Zn6ZrO8 (Fm-3m)

This crystal was modelled from Mg6ZrO8 (Fm-3m; itself a constructed crystal) by replacing Mg by Zn.

Structure relaxed by r2SCAN in our DFT code. Also run on that structure: the hybrid HSE06 (our DFT code). Relaxed separately: PBEsol (VASP).

Computing times, on virtual CPUs of a shared AMD EPYC server
Method | k-points | One run
r2SCAN (our DFT code) | 5×5×5 | 22 s on 1 CPU
PBEsol (VASP) | 5×5×5 | not given
HSE06 (our DFT code) | 3×3×3 | 53 s on 1 CPU
RPA@r2SCAN (VASP) | n/a | not given
One run is the wall time to compute the 15-atom cell from scratch, at fixed geometry with those k-points, plus any analysis of its bands, orbitals and charges, which differs between methods. Semilocal runs correct the energies, forces and stresses of HSE06 (our DFT code) for a coarse k-mesh, and a single run's time leaves them out. The RPA's time for a cell covers about twenty starts of its program, on the primitive cell and several k-meshes, which count as one run.

The HSE06 k-mesh is coarse, which can put its gap about 0.05 eV off.

Cubic, Fm-3m (No. 225), with a = 8.631 Å
O 8c (1/4, 1/4, 1/4), 24e (0, 0, 0.241)
Zn 24d (0, 1/4, 1/4)
Zr 4a (0, 0, 0)

Zr has 6 O at 2.08 Å; Zn has 6 O at 2.16 Å.

Property | Method and value
Band gap (eV) | r2SCAN gives 1.85, HSE06 gives 2.97, PBEsol gives 1.11
Formation energy (eV/atom) | r2SCAN gives −1.832, PBEsol gives −1.684
Volume per atom (Å³) | r2SCAN gives 10.72, PBEsol gives 10.71
Mean static permittivity | r2SCAN gives 26.8
Bulk modulus (GPa) | PBEsol gives 149
Harmonic-mean electron mass (m_e) | r2SCAN gives 0.244, HSE06 gives 0.253, PBEsol gives 0.210

In r2SCAN the gap is direct; the valence edge is mainly O p and Zn d; the conduction edge is mainly Zn s and O s. VdW-DF2 in the program VASP disagrees on the volume per atom, giving 11.94 Å³.

At 0 K, r2SCAN finds no imaginary vibration at the zone centre, though vdW-DF2 in the program VASP finds it unstable, with imaginary vibration at the zone centre (down to 119i cm⁻¹). The RPA's numerical error is about 5 meV per atom in a crystal with a clear gap and 15 in one without, or at times three times that, so it doesn't resolve smaller differences. In RPA@r2SCAN (VASP), at the r2SCAN geometry, this crystal's formation energy from the elements is −1.919 eV/atom.